Relaxed surfaces of Ca3Bi2O (Cmcm)

Miller indices refer to the conventional cell with roughly a = 3.8 Å, b = 24.6 Å, c = 7.1 Å. A slab's termination, or an adsorbate's site, needn't be the most stable one. Unless it was free, the lattice is the bulk crystal's, which may come from another functional.

A (130) slab (16 Bi, 24 Ca and 8 O atoms), relaxed in r2SCAN+rVV10:
48
Lattice="7.0247 0 0 0 13.3733 0 0 0 28.4372" pbc="T T F"
O 5.268 0.406 7.822
Bi 1.756 4.254 7.779
Ca 3.551 1.55 8.093
Ca 6.986 1.55 8.093
Ca 5.268 11.894 8.906
Bi 1.756 12.384 9.044
Bi 5.268 8.615 9.515
Ca 1.756 9.244 9.787
Ca 0.046 6.039 9.926
Ca 3.466 6.039 9.926
Bi 5.268 3.177 10.49
O 1.756 7.206 10.613
Bi 1.756 3.142 10.667
O 5.268 12.405 11.097
Ca 3.546 0.244 11.577
Ca 6.991 0.244 11.577
Ca 5.268 10.501 12.297
Bi 5.268 7.163 12.609
Bi 1.756 10.879 12.595
Ca 1.756 7.52 12.862
Ca 0.022 4.371 13.343
Ca 3.491 4.371 13.343
O 1.756 5.545 13.911
Bi 5.268 1.497 14.216
Bi 1.756 1.564 14.221
O 5.268 10.89 14.526
Ca 3.534 12.063 15.094
Ca 7.003 12.063 15.094
Ca 5.268 8.915 15.576
Bi 5.268 5.556 15.842
Bi 1.756 9.271 15.828
Ca 1.756 5.934 16.141
Ca 0.034 2.817 16.86
Ca 3.478 2.817 16.86
O 1.756 4.03 17.34
O 5.268 9.229 17.824
Bi 5.268 13.293 17.77
Bi 1.756 13.258 17.947
Ca 3.558 10.396 18.511
Ca 6.979 10.396 18.511
Ca 5.268 7.19 18.65
Bi 1.756 7.82 18.922
Bi 5.268 4.051 19.393
Ca 1.756 4.541 19.531
Ca 0.038 1.511 20.344
Ca 3.474 1.511 20.344
O 1.756 2.656 20.615
Bi 5.268 12.181 20.658
